Relaxed crystal structures

Hf6Nb30C36O (P-4m2), no spin, relaxed in r2SCAN:
{"group": "P-4m2", "cell": {"a": 9.592, "c": 9.055}, "sites": [["O", "1a", 0, 0, 0], ["Nb", "4j", 0.1717, 0, 0.1332], ["Hf", "2g", 0, 0.5, 0.8766], ["Nb", "8l", 0.1655, 0.3337, 0.1271], ["Nb", "4k", 0.333, 0.5, 0.8769], ["Nb", "4j", 0.1685, 0, 0.6215], ["Nb", "2g", 0, 0.5, 0.3762], ["Nb", "8l", 0.1663, 0.3328, 0.625], ["Hf", "4k", 0.3328, 0.5, 0.374], ["C", "4j", 0.1869, 0, 0.8563], ["C", "2g", 0, 0.5, 0.1268], ["C", "8l", 0.1662, 0.3312, 0.8754], ["C", "4k", 0.3343, 0.5, 0.1238], ["C", "4j", 0.1671, 0, 0.3733], ["C", "2g", 0, 0.5, 0.6242], ["C", "8l", 0.1655, 0.3327, 0.3766], ["C", "4k", 0.3299, 0.5, 0.6268]]}

Hf6Nb30C37 (P-31m), no spin, relaxed in r2SCAN:
{"group": "P-31m", "cell": {"a": 11.07, "c": 7.873}, "sites": [["C", "2e", 0, 0, 0.0819], ["C", "2c", "1/3", "2/3", 0], ["C", "3f", 0.5, 0, 0], ["C", "6i", 0.1655, 0.8345, 0], ["Nb", "6k", 0.18, 0, 0.1812], ["Hf", "6k", 0.6669, 0, 0.1682], ["Nb", "12l", 0.4962, 0.6668, 0.166], ["C", "6k", 0.8319, 0, 0.3392], ["C", "6k", 0.3369, 0, 0.3371], ["C", "12l", 0.502, 0.3332, 0.3348], ["Nb", "1b", 0, 0, 0.5], ["Nb", "2d", "1/3", "2/3", 0.5], ["Nb", "3g", 0.5, 0, 0.5], ["Nb", "6j", 0.1669, 0.8331, 0.5]]}

Hf6Nb30C36F (P-4m2), no spin, relaxed in r2SCAN:
{"group": "P-4m2", "cell": {"a": 9.587, "c": 9.091}, "sites": [["F", "1a", 0, 0, 0], ["Nb", "4j", 0.1762, 0, 0.1438], ["Hf", "2g", 0, 0.5, 0.8767], ["Nb", "8l", 0.1646, 0.3323, 0.127], ["Nb", "4k", 0.3314, 0.5, 0.8771], ["Nb", "4j", 0.1701, 0, 0.6183], ["Nb", "2g", 0, 0.5, 0.3743], ["Nb", "8l", 0.1667, 0.3342, 0.6246], ["Hf", "4k", 0.3329, 0.5, 0.3734], ["C", "4j", 0.1837, 0, 0.8544], ["C", "2g", 0, 0.5, 0.1266], ["C", "8l", 0.1668, 0.3315, 0.8753], ["C", "4k", 0.3341, 0.5, 0.1235], ["C", "4j", 0.1671, 0, 0.3754], ["C", "2g", 0, 0.5, 0.6232], ["C", "8l", 0.1656, 0.3327, 0.376], ["C", "4k", 0.3305, 0.5, 0.6265]]}

Hf6Nb30C36O (Cm), no spin, relaxed in r2SCAN:
{"group": "Cm", "cell": {"a": 16.532, "b": 9.635, "c": 11.095, "beta": 109.31}, "sites": [["O", "2a", 0.3992, 0, 0.3402], ["Hf", "2a", 0.0019, 0, 0.0029], ["Hf", "2a", 0.3327, 0, 0.0004], ["Hf", "2a", 0.6674, 0, 0.0045], ["Hf", "2a", 0, 0, 0.4993], ["Hf", "2a", 0.3484, 0, 0.5042], ["Hf", "2a", 0.6675, 0, 0.4977], ["Nb", "2a", 0.1697, 0, 0.2516], ["Nb", "2a", 0.5039, 0, 0.2446], ["Nb", "2a", 0.8344, 0, 0.2507], ["Nb", "2a", 0.1652, 0, 0.7476], ["Nb", "2a", 0.502, 0, 0.7669], ["Nb", "2a", 0.8342, 0, 0.7514], ["C", "2a", 0.0855, 0, 0.3741], ["C", "2a", 0.4912, 0, 0.5699], ["C", "2a", 0.7508, 0, 0.3758], ["C", "2a", 0.0858, 0, 0.8762], ["C", "2a", 0.4173, 0, 0.8784], ["C", "2a", 0.7494, 0, 0.8745], ["C", "2a", 0.2482, 0, 0.1231], ["C", "2a", 0.5815, 0, 0.1264], ["C", "2a", 0.9161, 0, 0.1242], ["C", "2a", 0.2542, 0, 0.6225], ["C", "2a", 0.5803, 0, 0.6251], ["C", "2a", 0.9157, 0, 0.6256], ["Nb", "4b", 0.1651, 0.1687, -0.0036], ["Nb", "4b", 0.4989, 0.169, -0.0001], ["Nb", "4b", 0.834, 0.1641, -0.0043], ["Nb", "4b", 0.1718, 0.1634, 0.4978], ["Nb", "4b", 0.5072, 0.1955, 0.4999], ["Nb", "4b", 0.8333, 0.1678, 0.4991], ["Nb", "4b", -0.0001, 0.1678, 0.25], ["Nb", "4b", 0.327, 0.1786, 0.2424], ["Nb", "4b", 0.6639, 0.1677, 0.2505], ["Nb", "4b", -0.0021, 0.1658, 0.753], ["Nb", "4b", 0.3331, 0.1659, 0.7486], ["Nb", "4b", 0.6702, 0.1669, 0.7537], ["C", "4b", 0.2525, 0.1647, 0.3739], ["C", "4b", 0.5824, 0.1674, 0.3734], ["C", "4b", 0.9157, 0.1648, 0.3715], ["C", "4b", 0.2493, 0.1679, 0.8735], ["C", "4b", 0.5834, 0.1678, 0.8757], ["C", "4b", 0.9163, 0.1662, 0.8748], ["C", "4b", 0.0844, 0.1669, 0.1267], ["C", "4b", 0.4168, 0.168, 0.1265], ["C", "4b", 0.75, 0.1674, 0.1246], ["C", "4b", 0.0863, 0.1638, 0.6271], ["C", "4b", 0.4157, 0.1826, 0.6316], ["C", "4b", 0.7506, 0.1672, 0.6261]]}

HfNb5C6 (C2/m), relaxed in PBEsol:
{"group": "C2/m", "cell": {"a": 5.478, "b": 9.489, "c": 5.479, "beta": 109.46}, "sites": [["Hf", "2a", 0, 0, 0], ["Nb", "2d", 0, 0.5, 0.5], ["Nb", "4g", 0, 0.3332, 0], ["Nb", "4h", 0, 0.1662, 0.5], ["C", "4i", 0.2524, 0, 0.75], ["C", "8j", 0.2479, 0.3322, 0.7469]]}
